Relaxed structures from a DFT study of Cp adsorbed on Al-terminated θ-CuAl2(001) precovered with 10.9 Al per nm²

They can include metastable forms and reference structures, such as a clean host or a free molecule. Learned potentials proposed many of the starting structures, and made any amorphous part.

A slab (Al80C5Cu24H5), relaxed in rev-vdW-DF2 with the first 48 atoms held:
114
Lattice="12.0884 0 0 0 12.0884 0 0 0 25" pbc="T T F"
Al 3.979 0.957 6
Al 10.023 0.957 6
Al 0.957 2.065 6
Al 7.001 2.065 6
Al 5.088 3.979 6
Al 11.132 3.979 6
Al 2.065 5.088 6
Al 8.11 5.088 6
Al 3.979 7.001 6
Al 10.023 7.001 6
Al 0.957 8.11 6
Al 7.001 8.11 6
Al 5.088 10.023 6
Al 11.132 10.023 6
Al 2.065 11.132 6
Al 8.11 11.132 6
Cu 0 0 7.218
Cu 6.044 0 7.218
Cu 3.022 3.022 7.218
Cu 9.066 3.022 7.218
Cu 0 6.044 7.218
Cu 6.044 6.044 7.218
Cu 3.022 9.066 7.218
Cu 9.066 9.066 7.218
Al 2.065 0.957 8.435
Al 8.11 0.957 8.435
Al 5.088 2.065 8.435
Al 11.132 2.065 8.435
Al 0.957 3.979 8.435
Al 7.001 3.979 8.435
Al 3.979 5.088 8.435
Al 10.023 5.088 8.435
Al 2.065 7.001 8.435
Al 8.11 7.001 8.435
Al 5.088 8.11 8.435
Al 11.132 8.11 8.435
Al 0.957 10.023 8.435
Al 7.001 10.023 8.435
Al 3.979 11.132 8.435
Al 10.023 11.132 8.435
Cu 0 0 9.653
Cu 6.044 0 9.653
Cu 3.022 3.022 9.653
Cu 9.066 3.022 9.653
Cu 0 6.044 9.653
Cu 6.044 6.044 9.653
Cu 3.022 9.066 9.653
Cu 9.066 9.066 9.653
Al 3.978 1.006 10.805
Al 0.942 2.086 10.787
Al 6.971 2.065 10.842
Al 11.15 3.952 10.807
Al 8.127 5.084 10.807
Al 3.966 6.988 10.818
Al 10.055 7.009 10.831
Al 0.994 8.067 10.845
Al 6.985 8.101 10.795
Al 5.079 10.005 10.794
Al 11.134 9.984 10.795
Al 2.055 11.157 10.764
Al 8.131 11.16 10.835
Al 10.034 0.97 10.881
Al 5.054 4.012 10.871
Al 2.064 5.097 10.881
Cu 9.046 2.975 12.144
Cu 3.013 3.088 12.105
Cu 6.059 6.041 12.116
Cu 0.058 6.063 12.113
Cu 3.023 9.089 12.117
Cu 9.044 9.057 12.127
Cu 6.004 12.074 12.127
Cu 12.049 12.067 12.107
Al 0.851 9.892 12.944
Al 3.77 11.3 12.942
Al 10.126 5.047 13.05
Al 8.209 6.899 13.026
Al 6.833 9.894 13.001
Al 1.933 1.116 13.112
Al 6.92 3.897 13.091
Al 8.036 0.879 13.241
Al 4.994 2.003 13.243
Al 4.944 7.967 13.208
Al 10.002 11.095 13.186
Al 11.191 2.056 13.278
Al 0.929 3.958 13.301
Al 3.955 5.164 13.293
Al 11.012 8.029 13.309
Al 2.101 7.082 13.369
Al 9.109 3.147 14.746
Al 2.927 3.009 14.837
Al 0.014 5.982 14.801
Al 6.304 6.195 14.838
Al 8.794 9.118 14.75
Al 5.747 11.737 14.783
Al 0.283 11.789 14.765
Al 3.282 9.442 14.884
Al 9.907 0.61 15.312
Al 0.755 8.726 15.343
Al 3.019 0.22 15.389
Al 5.44 3.745 15.399
Al 9.076 5.8 15.387
Al 6.048 8.991 15.429
Al 7.035 1.738 15.783
Al 10.581 7.816 16.194
H 7.687 11.211 17.318
C 9.67 0.173 17.432
C 8.246 0.039 17.506
H 10.347 11.404 17.452
C 7.709 1.281 17.928
C 9.994 1.502 17.916
H 11 1.911 17.995
C 8.814 2.168 18.195
H 6.686 1.425 18.281
H 8.723 3.2 18.527

A slab (Al80C5Cu24H5), relaxed in rev-vdW-DF2 with the first 48 atoms held:
114
Lattice="12.0884 0 0 0 12.0884 0 0 0 25" pbc="T T F"
Al 3.979 0.957 6
Al 10.023 0.957 6
Al 0.957 2.065 6
Al 7.001 2.065 6
Al 5.088 3.979 6
Al 11.132 3.979 6
Al 2.065 5.088 6
Al 8.11 5.088 6
Al 3.979 7.001 6
Al 10.023 7.001 6
Al 0.957 8.11 6
Al 7.001 8.11 6
Al 5.088 10.023 6
Al 11.132 10.023 6
Al 2.065 11.132 6
Al 8.11 11.132 6
Cu 0 0 7.218
Cu 6.044 0 7.218
Cu 3.022 3.022 7.218
Cu 9.066 3.022 7.218
Cu 0 6.044 7.218
Cu 6.044 6.044 7.218
Cu 3.022 9.066 7.218
Cu 9.066 9.066 7.218
Al 2.065 0.957 8.435
Al 8.11 0.957 8.435
Al 5.088 2.065 8.435
Al 11.132 2.065 8.435
Al 0.957 3.979 8.435
Al 7.001 3.979 8.435
Al 3.979 5.088 8.435
Al 10.023 5.088 8.435
Al 2.065 7.001 8.435
Al 8.11 7.001 8.435
Al 5.088 8.11 8.435
Al 11.132 8.11 8.435
Al 0.957 10.023 8.435
Al 7.001 10.023 8.435
Al 3.979 11.132 8.435
Al 10.023 11.132 8.435
Cu 0 0 9.653
Cu 6.044 0 9.653
Cu 3.022 3.022 9.653
Cu 9.066 3.022 9.653
Cu 0 6.044 9.653
Cu 6.044 6.044 9.653
Cu 3.022 9.066 9.653
Cu 9.066 9.066 9.653
Al 3.978 1.005 10.805
Al 0.942 2.085 10.787
Al 6.971 2.065 10.842
Al 11.15 3.952 10.807
Al 8.127 5.084 10.807
Al 3.966 6.988 10.818
Al 10.055 7.008 10.832
Al 0.994 8.067 10.845
Al 6.985 8.101 10.795
Al 5.079 10.005 10.795
Al 11.133 9.984 10.795
Al 2.054 11.156 10.764
Al 8.131 11.16 10.835
Al 10.034 0.969 10.881
Al 5.054 4.012 10.871
Al 2.064 5.097 10.881
Cu 9.046 2.974 12.145
Cu 3.013 3.088 12.105
Cu 6.059 6.041 12.116
Cu 0.058 6.063 12.113
Cu 3.023 9.089 12.117
Cu 9.044 9.056 12.127
Cu 6.003 12.073 12.127
Cu 12.049 12.067 12.108
Al 0.851 9.892 12.944
Al 3.768 11.301 12.942
Al 8.21 6.896 13.025
Al 6.832 9.893 13.001
Al 1.931 1.118 13.114
Al 6.92 3.897 13.089
Al 10.129 5.044 13.053
Al 8.034 0.878 13.242
Al 4.994 2.003 13.242
Al 4.943 7.965 13.209
Al 10.001 11.094 13.185
Al 11.191 2.057 13.278
Al 0.929 3.958 13.302
Al 3.956 5.163 13.293
Al 11.012 8.03 13.309
Al 2.101 7.082 13.37
Al 9.106 3.146 14.748
Al 8.793 9.115 14.749
Al 2.93 3.009 14.838
Al 0.015 5.984 14.802
Al 6.305 6.194 14.837
Al 5.746 11.737 14.783
Al 0.282 11.788 14.765
Al 3.283 9.443 14.885
Al 9.906 0.609 15.311
Al 0.755 8.728 15.343
Al 3.018 0.22 15.39
Al 5.445 3.742 15.399
Al 9.077 5.799 15.388
Al 6.048 8.991 15.429
Al 7.038 1.733 15.79
Al 10.581 7.817 16.194
H 7.681 11.203 17.312
C 9.667 0.158 17.433
H 10.341 11.386 17.445
C 8.243 0.029 17.504
C 7.709 1.272 17.928
C 9.995 1.484 17.921
H 11.003 1.888 18.005
C 8.818 2.153 18.202
H 6.687 1.415 18.285
H 8.73 3.184 18.538

A slab (Al80C5Cu24H5), relaxed in rev-vdW-DF2 with the first 48 atoms held:
114
Lattice="12.0884 0 0 0 12.0884 0 0 0 25" pbc="T T F"
Al 3.979 0.957 6
Al 10.023 0.957 6
Al 0.957 2.065 6
Al 7.001 2.065 6
Al 5.088 3.979 6
Al 11.132 3.979 6
Al 2.065 5.088 6
Al 8.11 5.088 6
Al 3.979 7.001 6
Al 10.023 7.001 6
Al 0.957 8.11 6
Al 7.001 8.11 6
Al 5.088 10.023 6
Al 11.132 10.023 6
Al 2.065 11.132 6
Al 8.11 11.132 6
Cu 0 0 7.218
Cu 6.044 0 7.218
Cu 3.022 3.022 7.218
Cu 9.066 3.022 7.218
Cu 0 6.044 7.218
Cu 6.044 6.044 7.218
Cu 3.022 9.066 7.218
Cu 9.066 9.066 7.218
Al 2.065 0.957 8.435
Al 8.11 0.957 8.435
Al 5.088 2.065 8.435
Al 11.132 2.065 8.435
Al 0.957 3.979 8.435
Al 7.001 3.979 8.435
Al 3.979 5.088 8.435
Al 10.023 5.088 8.435
Al 2.065 7.001 8.435
Al 8.11 7.001 8.435
Al 5.088 8.11 8.435
Al 11.132 8.11 8.435
Al 0.957 10.023 8.435
Al 7.001 10.023 8.435
Al 3.979 11.132 8.435
Al 10.023 11.132 8.435
Cu 0 0 9.653
Cu 6.044 0 9.653
Cu 3.022 3.022 9.653
Cu 9.066 3.022 9.653
Cu 0 6.044 9.653
Cu 6.044 6.044 9.653
Cu 3.022 9.066 9.653
Cu 9.066 9.066 9.653
Al 3.975 0.984 10.797
Al 10.033 0.982 10.835
Al 0.951 2.086 10.785
Al 6.98 2.068 10.842
Al 11.148 3.975 10.841
Al 8.123 5.096 10.822
Al 3.953 6.965 10.801
Al 10.035 7.016 10.839
Al 7.005 8.086 10.818
Al 5.087 9.997 10.787
Al 11.162 9.981 10.804
Al 2.042 11.145 10.779
Al 8.119 11.161 10.81
Al 5.078 4.003 10.864
Al 2.051 5.073 10.89
Al 0.991 8.086 10.879
Cu 3.073 3.045 12.113
Cu 9.078 2.994 12.1
Cu 6.056 6.024 12.104
Cu 0.031 6.067 12.14
Cu 3.007 9.089 12.107
Cu 9.063 9.084 12.136
Cu 6.005 12.062 12.119
Cu 12.059 12.082 12.094
Al 3.78 11.301 12.939
Al 6.868 9.925 13.006
Al 9.972 11.21 13.043
Al 1.926 1.098 13.123
Al 7.03 3.95 13.139
Al 10.025 5.119 13.096
Al 5.006 8.025 13.1
Al 7.999 0.948 13.216
Al 5.115 2.015 13.212
Al 11.234 2.115 13.171
Al 8.13 7.003 13.165
Al 11.105 8.154 13.224
Al 0.958 10.054 13.16
Al 1.056 3.936 13.319
Al 3.984 5.095 13.304
Al 2.18 7.003 13.276
Al 9.224 2.94 14.713
Al 0.093 5.9 14.73
Al 6.07 6.174 14.815
Al 3.33 9.378 14.804
Al 8.862 9.38 14.788
Al 5.701 11.692 14.837
Al 0.018 12.069 14.792
Al 3.044 2.867 14.864
Al 0.881 8.408 15.273
Al 2.837 0.042 15.404
Al 5.58 3.595 15.435
Al 8.616 5.423 15.411
Al 6.08 8.934 15.406
Al 9.429 0.064 15.488
Al 10.245 7.381 15.828
Al 7.194 1.53 15.863
H 0.516 9.942 17.284
C 0.33 8.866 17.365
H 2.38 8.021 17.705
C 11.107 8.304 17.692
C 1.299 7.9 17.787
H 10.224 8.924 17.868
C 0.634 6.769 18.279
C 11.34 7.027 18.273
H 1.107 5.845 18.602
H 10.564 6.35 18.63

A slab (Al80C5Cu24H5), relaxed in rev-vdW-DF2 with the first 48 atoms held:
114
Lattice="12.0884 0 0 0 12.0884 0 0 0 25" pbc="T T F"
Al 3.979 0.957 6
Al 10.023 0.957 6
Al 0.957 2.065 6
Al 7.001 2.065 6
Al 5.088 3.979 6
Al 11.132 3.979 6
Al 2.065 5.088 6
Al 8.11 5.088 6
Al 3.979 7.001 6
Al 10.023 7.001 6
Al 0.957 8.11 6
Al 7.001 8.11 6
Al 5.088 10.023 6
Al 11.132 10.023 6
Al 2.065 11.132 6
Al 8.11 11.132 6
Cu 0 0 7.218
Cu 6.044 0 7.218
Cu 3.022 3.022 7.218
Cu 9.066 3.022 7.218
Cu 0 6.044 7.218
Cu 6.044 6.044 7.218
Cu 3.022 9.066 7.218
Cu 9.066 9.066 7.218
Al 2.065 0.957 8.435
Al 8.11 0.957 8.435
Al 5.088 2.065 8.435
Al 11.132 2.065 8.435
Al 0.957 3.979 8.435
Al 7.001 3.979 8.435
Al 3.979 5.088 8.435
Al 10.023 5.088 8.435
Al 2.065 7.001 8.435
Al 8.11 7.001 8.435
Al 5.088 8.11 8.435
Al 11.132 8.11 8.435
Al 0.957 10.023 8.435
Al 7.001 10.023 8.435
Al 3.979 11.132 8.435
Al 10.023 11.132 8.435
Cu 0 0 9.653
Cu 6.044 0 9.653
Cu 3.022 3.022 9.653
Cu 9.066 3.022 9.653
Cu 0 6.044 9.653
Cu 6.044 6.044 9.653
Cu 3.022 9.066 9.653
Cu 9.066 9.066 9.653
Al 3.984 1.007 10.814
Al 0.945 2.081 10.793
Al 6.97 2.066 10.838
Al 11.155 3.954 10.799
Al 8.127 5.095 10.798
Al 3.964 6.989 10.815
Al 10.057 7.017 10.829
Al 0.992 8.07 10.846
Al 6.981 8.104 10.791
Al 5.079 10.009 10.799
Al 11.133 9.989 10.798
Al 2.058 11.161 10.77
Al 8.131 11.16 10.833
Al 10.03 0.97 10.88
Al 5.052 4.01 10.867
Al 2.064 5.096 10.881
Cu 9.043 2.994 12.118
Cu 3.012 3.083 12.11
Cu 6.054 6.042 12.111
Cu 0.057 6.063 12.111
Cu 3.019 9.092 12.114
Cu 9.046 9.062 12.121
Cu 6.02 12.076 12.147
Cu 12.043 12.072 12.12
Al 3.776 11.3 12.948
Al 10.109 5.069 13.027
Al 8.192 6.923 13.027
Al 0.851 9.901 12.953
Al 6.838 9.889 13.004
Al 1.925 1.11 13.131
Al 6.9 3.895 13.067
Al 4.945 7.969 13.198
Al 9.988 11.104 13.179
Al 8.039 0.913 13.258
Al 4.985 1.986 13.26
Al 11.178 2.065 13.27
Al 0.924 3.953 13.298
Al 3.949 5.166 13.287
Al 11.01 8.032 13.305
Al 2.099 7.088 13.368
Al 9.085 3.18 14.689
Al 2.927 3.014 14.84
Al 0.011 5.976 14.787
Al 6.294 6.179 14.831
Al 8.805 9.136 14.756
Al 5.763 11.706 14.821
Al 0.254 11.779 14.799
Al 3.291 9.436 14.887
Al 9.87 0.624 15.31
Al 0.756 8.723 15.344
Al 3.024 0.209 15.395
Al 5.452 3.721 15.402
Al 9.057 5.806 15.376
Al 6.055 8.963 15.421
Al 7.055 1.724 15.793
Al 10.585 7.792 16.18
C 9.44 0.66 17.434
H 10.02 10.583 17.563
H 10.384 1.17 17.665
C 8.151 1.306 17.732
C 9.247 11.344 17.676
H 8.07 2.348 18.049
C 7.917 11.117 18.027
C 7.255 0.272 18.107
H 7.459 10.144 18.193
H 6.212 0.417 18.392

A slab (Al80C5Cu24H5), relaxed in rev-vdW-DF2 with the first 48 atoms held:
114
Lattice="12.0884 0 0 0 12.0884 0 0 0 25" pbc="T T F"
Al 3.979 0.957 6
Al 10.023 0.957 6
Al 0.957 2.065 6
Al 7.001 2.065 6
Al 5.088 3.979 6
Al 11.132 3.979 6
Al 2.065 5.088 6
Al 8.11 5.088 6
Al 3.979 7.001 6
Al 10.023 7.001 6
Al 0.957 8.11 6
Al 7.001 8.11 6
Al 5.088 10.023 6
Al 11.132 10.023 6
Al 2.065 11.132 6
Al 8.11 11.132 6
Cu 0 0 7.218
Cu 6.044 0 7.218
Cu 3.022 3.022 7.218
Cu 9.066 3.022 7.218
Cu 0 6.044 7.218
Cu 6.044 6.044 7.218
Cu 3.022 9.066 7.218
Cu 9.066 9.066 7.218
Al 2.065 0.957 8.435
Al 8.11 0.957 8.435
Al 5.088 2.065 8.435
Al 11.132 2.065 8.435
Al 0.957 3.979 8.435
Al 7.001 3.979 8.435
Al 3.979 5.088 8.435
Al 10.023 5.088 8.435
Al 2.065 7.001 8.435
Al 8.11 7.001 8.435
Al 5.088 8.11 8.435
Al 11.132 8.11 8.435
Al 0.957 10.023 8.435
Al 7.001 10.023 8.435
Al 3.979 11.132 8.435
Al 10.023 11.132 8.435
Cu 0 0 9.653
Cu 6.044 0 9.653
Cu 3.022 3.022 9.653
Cu 9.066 3.022 9.653
Cu 0 6.044 9.653
Cu 6.044 6.044 9.653
Cu 3.022 9.066 9.653
Cu 9.066 9.066 9.653
Al 3.975 0.984 10.796
Al 10.034 0.981 10.835
Al 0.951 2.088 10.785
Al 6.981 2.071 10.839
Al 11.148 3.979 10.843
Al 8.124 5.095 10.825
Al 3.95 6.962 10.797
Al 10.037 7.015 10.842
Al 7.008 8.086 10.818
Al 5.089 9.998 10.784
Al 11.163 9.981 10.805
Al 2.041 11.144 10.78
Al 8.122 11.161 10.806
Al 5.078 4.004 10.866
Al 2.047 5.072 10.895
Al 0.993 8.087 10.881
Cu 3.073 3.045 12.115
Cu 9.081 2.993 12.098
Cu 6.056 6.023 12.103
Cu 0.033 6.075 12.148
Cu 3.008 9.091 12.104
Cu 9.065 9.08 12.136
Cu 6.008 12.065 12.117
Cu 12.059 12.081 12.096
Al 3.783 11.305 12.933
Al 6.879 9.934 13.007
Al 1.925 1.095 13.125
Al 7.04 3.954 13.149
Al 10.036 5.114 13.112
Al 5.019 8.038 13.079
Al 9.977 11.2 13.052
Al 8.006 0.944 13.203
Al 5.122 2.021 13.213
Al 11.25 2.126 13.159
Al 8.137 6.994 13.165
Al 11.115 8.168 13.23
Al 0.969 10.062 13.172
Al 1.063 3.952 13.338
Al 3.981 5.097 13.301
Al 2.185 7.014 13.286
Al 9.244 2.918 14.709
Al 0.102 5.935 14.739
Al 6.056 6.188 14.807
Al 3.355 9.375 14.793
Al 8.856 9.367 14.791
Al 5.7 11.691 14.833
Al 0.008 12.071 14.8
Al 3.043 2.859 14.864
Al 0.896 8.443 15.297
Al 2.837 0.032 15.401
Al 5.564 3.616 15.436
Al 8.574 5.378 15.403
Al 6.079 8.934 15.401
Al 9.403 0.063 15.483
Al 7.174 1.552 15.843
Al 10.196 7.341 15.831
H 10.823 9.916 17.334
C 0.715 8.858 17.433
H 1.396 9.714 17.433
C 11.38 8.998 17.519
C 1.038 7.537 17.931
H 2.043 7.124 18.001
C 10.843 7.764 17.969
C 11.948 6.879 18.236
H 9.822 7.63 18.335
H 11.857 5.852 18.585
